Relaxed surfaces of CaAg2Zn3 (P6/mmm)

Miller indices refer to the conventional cell with roughly a = 5.5 Å, c = 4.4 Å. A slab's termination, or an adsorbate's site, needn't be the most stable one. Unless it was free, the lattice is the bulk crystal's, which may come from another functional.

A (20-21) slab (20 Ag, 10 Ca and 30 Zn atoms), relaxed in r2SCAN:
60
Lattice="5.3693 0 0 0 19.9993 0 0 0 25.3115" pbc="T T F"
Ca 0 0.163 7.723
Ag 2.685 4.506 8.286
Ag 0 14.618 8.261
Zn 2.685 1.887 8.57
Zn 0 11.996 8.625
Zn 1.259 6.777 8.696
Zn 4.11 6.777 8.696
Zn 1.398 16.891 8.655
Zn 3.971 16.891 8.655
Ag 0 9.206 8.875
Ag 2.685 19.215 8.857
Ca 0 3.817 9.544
Ca 2.685 13.953 9.502
Ag 2.685 8.598 10.044
Ag 0 18.544 10.3
Zn 1.333 0.855 10.631
Zn 4.037 0.855 10.631
Zn 2.685 5.847 10.635
Zn 1.335 10.833 10.583
Zn 4.034 10.833 10.583
Zn 0 15.878 10.663
Ag 2.685 3.148 11.03
Ag 0 13.181 11.008
Ca 0 7.86 11.583
Ca 2.685 17.878 11.667
Ag 2.685 12.467 12.239
Ag 0 2.48 12.331
Zn 2.685 9.772 12.597
Zn 1.342 4.797 12.656
Zn 4.027 4.797 12.656
Zn 1.342 14.797 12.656
Zn 4.027 14.797 12.656
Zn 0 19.822 12.714
Ag 2.685 7.114 12.98
Ag 0 17.126 13.072
Ca 0 11.716 13.644
Ca 2.685 1.734 13.728
Ag 0 6.445 14.282
Ag 2.685 16.412 14.303
Zn 2.685 13.715 14.648
Zn 0 3.747 14.676
Zn 1.352 8.739 14.681
Zn 4.017 8.739 14.681
Zn 1.35 18.76 14.729
Zn 4.02 18.76 14.729
Ag 2.685 11.05 15.011
Ag 0 0.996 15.268
Ca 2.685 5.777 15.767
Ca 0 15.64 15.81
Ag 2.685 0.387 16.436
Ag 0 10.378 16.455
Zn 1.426 2.817 16.616
Zn 3.944 2.817 16.616
Zn 0 7.707 16.742
Zn 1.286 12.702 16.656
Zn 4.083 12.702 16.656
Zn 2.685 17.598 16.686
Ag 0 5.088 17.025
Ag 2.685 14.975 17.05
Ca 2.685 9.431 17.588

A (30-31) slab (28 Ag, 14 Ca and 42 Zn atoms), relaxed in r2SCAN:
84
Lattice="10.7385 0 0 2.6846 14.0697 0 0 0 25.2601" pbc="T T F"
Zn 2.691 2.033 7.733
Ca 5.356 4.327 8.348
Ca 10.751 4.329 8.348
Ag 2.692 8.789 8.349
Ag 8.048 8.764 8.323
Ag 5.368 13.463 8.318
Zn 4.108 11.07 8.432
Zn 6.644 11.071 8.423
Zn 9.463 11.052 8.418
Zn 12.003 11.054 8.426
Ag 10.738 13.424 8.409
Zn 8.045 6.212 8.973
Zn 2.686 6.265 9.046
Ag 2.674 13.074 9.528
Ag 8.066 13.07 9.54
Zn 6.756 1.314 9.71
Zn 9.353 1.315 9.71
Ag 8.053 3.62 9.664
Ag 2.684 3.678 9.727
Ca 5.375 8.271 9.675
Ca 10.733 8.278 9.675
Zn 1.328 1.28 9.794
Zn 4.038 1.274 9.799
Zn 8.057 10.44 10.496
Zn 2.685 10.453 10.503
Zn 9.402 5.49 11.149
Ag 5.383 3.135 11.169
Ag 10.726 3.137 11.17
Zn 1.324 5.492 11.192
Zn 4.038 5.487 11.196
Zn 6.71 5.484 11.151
Ag 8.056 7.824 11.21
Ca 10.74 12.541 11.194
Ca 5.368 12.564 11.164
Ag 2.682 7.839 11.252
Zn 5.392 0.52 11.902
Zn 10.716 0.526 11.897
Ca 2.685 2.641 12.63
Ca 8.054 2.641 12.63
Ag 5.369 7.328 12.603
Ag 10.74 7.34 12.608
Zn 4.027 9.676 12.63
Zn 6.714 9.665 12.621
Zn 9.396 9.676 12.63
Zn 12.078 9.686 12.64
Ag 2.685 12.023 12.657
Ag 8.052 12.011 12.652
Zn 5.392 4.756 13.363
Zn 10.715 4.762 13.359
Ag 5.372 11.512 14.008
Ag 5.382 2.145 14.09
Ag 10.725 2.147 14.092
Ca 2.686 6.788 14.096
Ca 8.053 6.81 14.066
Ag 10.737 11.527 14.05
Zn 4.016 13.864 14.064
Zn 6.73 13.859 14.068
Zn 9.391 13.862 14.111
Zn 12.082 13.868 14.109
Zn 5.369 8.899 14.757
Zn 10.735 8.912 14.764
Ag 2.685 1.604 15.533
Zn 1.331 4.007 15.462
Zn 4.041 4.002 15.466
Ag 8.055 1.662 15.596
Zn 6.755 3.966 15.551
Zn 9.352 3.968 15.55
Ca 2.679 11.08 15.585
Ca 8.059 11.073 15.585
Ag 5.38 6.277 15.733
Ag 10.726 6.281 15.72
Zn 5.368 13.087 16.214
Zn 10.748 13.14 16.288
Zn 3.945 8.282 16.828
Zn 6.789 8.298 16.834
Zn 9.33 8.299 16.842
Zn 12.148 8.28 16.837
Ca 5.356 0.953 16.912
Ca 10.752 0.954 16.913
Ag 2.686 5.889 16.942
Ag 8.054 5.927 16.851
Ag 5.362 10.562 16.911
Ag 10.745 10.587 16.938
Zn 2.679 3.249 17.527
